Computed properties of TiZnPt10P2 (I4/mmm)

TiZnPt10P2 was modelled from TiPt5P (P4/mmm; itself a constructed crystal) by replacing 50% of the Ti by Al in an ordered pattern, then replacing Al by Zn.

How was it computed?
r2SCAN: meta-GGA DFT (VASP), gave the structure
PET-MAD-S 1.6: machine-learned potential, relaxed for itself
optPBE-vdW: plane-wave DFT (VASP), relaxed for itself

Computing times, on virtual CPUs of a shared Intel Xeon server
Method | k-points | One run
r2SCAN (VASP) | 6×6×6 | 3 min on 6 CPUs
optPBE-vdW (VASP) | 6×6×6 | 3.9 min on 2 CPUs
PET-MAD-S 1.6 | n/a | under 1 s on 1 CPU
One run is the wall time to compute the 14-atom cell from scratch, at fixed geometry with those k-points, plus any analysis of its bands, orbitals and charges, which differs between methods.

The formation energy's elemental references include orthorhombic P. optPBE-vdW is a nonlocal van der Waals functional whose exchange was fitted to molecular dimers. The density of states is a broadened average over interpolated bands, and can be 20% or more from the value at the Fermi level itself.

What does the calculation predict?
Method | Formation energy (eV/atom) | Volume per atom (Å³) | Bulk modulus (GPa) | Density of states within 0.4 eV of E_F (states/eV per atom)
r2SCAN | −0.631 | 15.09 | n/a | 0.28
PET-MAD-S 1.6 | −0.609 | 15.10 | 205 | n/a
optPBE-vdW | −0.537 | 15.65 | n/a | 0.34

It has no band gap in r2SCAN, and the states at the Fermi level are mainly Pt d and Ti d.

What is known of its stability?
At 0 K, PET-MAD-S 1.6 finds no imaginary vibration in a supercell of 56 atoms.

Where are the atoms?
Tetragonal, I4/mmm (No. 139), with a = 5.560 Å, c = 13.670 Å
P 4d (0, 1/2, 1/4)
Zn 2a (0, 0, 0)
Ti 2b (0, 0, 1/2)
Pt 4c (0, 1/2, 0), 16m (0.252, 0.252, 0.1439)